Relaxed structures: I41/a NbO2(101) on P-3m1 ZrSe2(0001)

1 cell of NbO2(101) on 8 of ZrSe2(0001), with [11-1] along [5-4-10]; the film is strained by +1.7% and −3.9% in the plane and +1.6% along its normal. The learned potential PET-MAD placed the film on the substrate, for up to three pairs of terminations. DFT then relaxed up to 6 Å on each side of the interface, with the rest of the substrate held and the rest of the film rigid, and the same atoms of each slab alone.

The strained slab of I41/a NbO2(101) alone (80 Nb and 160 O atoms), relaxed in r2SCAN+rVV10:
240
Lattice="-1.898 9.862 0 -9.4897 -3.2873 0 0 0 40.96" pbc="T T F"
O -4.99 7.236 6.404
O -8.819 0.565 6.551
O -9.47 3.388 6.889
O -6.136 1.555 7.126
Nb -9.655 -0.804 7.44
O -3.69 0.11 7.368
Nb -5.802 5.862 7.438
O -2.296 8.049 7.35
Nb -4.028 8.754 7.403
Nb -7.915 2.419 7.485
O -1.148 0.736 7.647
O -6.769 4.178 7.713
O -3.751 2.955 8.132
O -9.233 6.095 8.185
Nb -4.721 1.38 8.335
Nb -10.09 4.468 8.391
O -8.102 -1.106 8.543
O -1.156 3.772 8.477
O -4.215 5.663 8.501
O -6.77 7.154 8.468
Nb -6.534 -2.014 9.071
Nb -2.759 4.583 9.059
O -8.227 1.66 9.319
O -4.321 8.374 9.303
O -5.578 -0.226 9.5
O -1.655 6.325 9.499
Nb -1.516 0.302 9.775
Nb -7.227 3.425 9.765
Nb -9.213 0.001 9.921
O -5.519 2.429 10.026
O -11.21 5.832 10.006
Nb -5.368 6.647 9.981
O -3.177 1.166 10.061
O -8.88 4.413 10.196
O -3.196 3.886 10.83
O -6.258 5.167 10.764
O -0.515 1.833 10.912
O -8.85 7.158 10.851
Nb -2.23 5.634 11.345
Nb -5.92 -1 11.37
O -7.686 0.036 11.426
Nb -9.941 5.456 11.398
O -3.9 6.649 11.423
O -6.102 7.943 11.421
O -9.944 1.347 11.458
Nb -4.154 2.218 11.582
O -1.784 -0.386 11.899
O -7.534 2.925 11.935
O -5.095 0.71 12.304
O -10.702 3.969 12.32
Nb -8.398 1.402 12.599
O -2.509 2.109 12.726
O -5.059 3.582 12.719
O -8.364 5.522 12.797
O -10.573 6.792 12.788
Nb -4.554 8.068 12.835
Nb -0.734 1.312 12.991
Nb -6.639 4.717 12.972
O -6.341 -1.543 13.419
O -2.545 5.018 13.393
O -9.359 -0.244 13.59
O -5.574 6.316 13.556
Nb -3.444 3.44 14.021
O -3.807 -0.805 14.078
O -3.152 7.598 14.14
O -7.089 1.151 14.194
O -9.302 2.409 14.157
Nb -9.085 6.849 14.32
Nb -5.436 0.218 14.432
Nb -1.438 6.665 14.417
O -7.015 3.854 14.783
O -1.303 0.592 14.855
O -4.342 1.883 15.034
O -10.062 5.145 14.955
Nb -9.902 -0.938 15.396
Nb -5.903 5.504 15.382
Nb -4.201 8.764 15.496
O -2.049 3.31 15.639
O -4.253 4.583 15.641
O -8.197 -1.85 15.718
O -7.557 6.518 15.696
Nb -7.941 2.307 15.791
O -1.988 5.972 16.221
O -5.772 -0.591 16.259
O -8.826 0.725 16.422
O -5.032 7.284 16.391
Nb -4.704 1.009 16.84
Nb -10.604 4.411 16.824
O -2.978 0.213 17.038
Nb -8.675 7.511 16.98
O -2.677 8.788 17.005
O -6.307 2.133 17.06
O -8.831 3.644 17.122
Nb -2.933 4.316 17.216
O -0.604 1.771 17.533
O -6.297 5.057 17.526
O -3.844 2.787 17.851
O -9.537 6.078 17.858
Nb -7.179 3.514 18.169
O -1.289 4.221 18.296
O -3.84 5.694 18.289
O -7.456 -0.959 18.358
Nb -1.437 0.318 18.404
O -7.145 7.634 18.367
Nb -5.42 6.829 18.542
Nb -9.005 0.137 18.561
O -5.122 0.569 18.989
O -10.816 3.842 18.963
O -4.355 8.428 19.125
O -8.139 1.868 19.159
O -2.588 1.307 19.648
Nb -2.225 5.552 19.591
O -8.082 4.521 19.726
O -1.933 9.709 19.71
O -5.869 3.262 19.763
Nb -5.968 -0.901 19.89
Nb -4.217 2.33 20.001
Nb -9.709 5.49 19.987
O -9.574 -0.583 20.424
O -5.795 5.966 20.353
O -8.843 7.257 20.525
O -3.123 3.995 20.604
Nb -8.683 1.173 20.965
Nb -4.684 7.616 20.951
Nb -1.083 1.014 21.065
O -10.319 2.134 21.209
O -3.034 6.695 21.211
O -4.44 -1.233 21.265
O -6.978 0.261 21.288
Nb -6.722 4.418 21.361
O -4.553 1.521 21.828
O -10.258 4.797 21.791
O -1.915 -0.466 21.96
O -7.607 2.837 21.991
Nb -3.485 3.12 22.409
Nb -9.384 6.523 22.394
Nb -5.558 -0.24 22.549
O -9.05 -2.249 22.575
O -1.759 2.325 22.608
O -5.088 4.244 22.63
O -7.612 5.755 22.692
Nb -1.714 6.428 22.786
O -8.874 0.595 23.102
O -5.078 7.169 23.096
O -6.42 -1.673 23.427
O -2.624 4.898 23.421
Nb -5.96 5.625 23.739
O -4.028 -0.116 23.936
O -6.237 1.153 23.927
O -9.56 3.045 23.866
O -2.62 7.805 23.859
Nb -9.708 -0.858 23.974
Nb -7.786 2.248 24.13
Nb -4.201 8.941 24.112
O -9.597 5.954 24.532
O -3.903 2.68 24.558
O -1.238 0.677 24.695
O -6.92 3.979 24.729
O -1.369 3.418 25.217
Nb -10.496 4.376 25.16
O -8.305 -1.328 25.279
O -4.65 5.374 25.333
O -6.863 6.632 25.296
Nb -4.749 1.21 25.459
Nb -6.591 -2.261 25.556
Nb -2.998 4.441 25.571
O -4.576 8.078 25.923
O -8.355 1.528 25.994
O -5.726 -0.494 26.094
O -1.904 6.107 26.173
Nb -1.567 -0.134 26.521
Nb -7.464 3.285 26.535
Nb -9.354 -0.162 26.635
O -3.221 0.879 26.835
O -9.1 4.246 26.779
O -1.815 8.807 26.781
O -5.758 2.373 26.857
Nb -5.503 6.53 26.93
O -3.333 3.632 27.398
O -9.039 6.908 27.361
O -0.696 1.645 27.53
O -6.388 4.948 27.561
Nb -6.267 -1.228 27.964
Nb -2.265 5.232 27.979
O -7.83 -0.138 28.144
Nb -4.338 1.872 28.119
O -10.029 1.149 28.177
O -3.869 6.356 28.199
O -6.393 7.867 28.261
Nb -9.984 5.252 28.355
O -1.961 -0.582 28.665
O -7.655 2.707 28.672
O -1.372 6.989 29.034
O -5.218 0.454 29.052
Nb -4.742 7.736 29.323
O -5.064 3.29 29.407
O -10.816 6.611 29.401
Nb -8.486 1.234 29.539
O -2.809 2.056 29.555
O -8.467 5.346 29.557
Nb -1.096 1.135 29.652
Nb -6.642 4.345 29.679
O -6.568 -1.699 30.084
O -9.527 -0.469 30.142
O -2.677 4.828 30.099
O -5.716 6.114 30.185
O -3.772 -1.048 30.908
O -7.194 0.898 30.928
O -9.481 2.244 30.875
Nb -3.696 3.416 30.944
O -3.394 7.465 30.936
Nb -9.385 6.712 30.969
Nb -5.438 -0.147 31.119
Nb -1.753 6.478 31.145
O -1.46 0.336 31.512
O -7.172 3.62 31.534
O -4.558 1.65 31.605
O -10.256 4.945 31.609
Nb -9.878 -1.184 31.928
Nb -6.074 5.373 31.952
O -2.115 2.916 32.163
O -7.8 6.229 32.159
O -8.403 -2.143 32.628
Nb -8.054 2.064 32.65
O -4.613 4.405 32.649
Nb -4.25 8.61 32.608
O -9.038 0.493 32.859
O -5.226 7.046 32.871
O -5.826 -0.764 33.184
O -2.037 5.816 33.194
Nb -4.809 1.021 33.446
Nb -2.956 4.029 33.477
Nb -10.523 4.325 33.458
Nb -8.653 7.325 33.481
O -3.271 -0.087 33.793
O -6.544 1.803 33.785
O -8.979 3.209 33.828
O -2.75 8.398 33.792
O -3.669 2.61 34.419
O -9.382 5.912 34.422
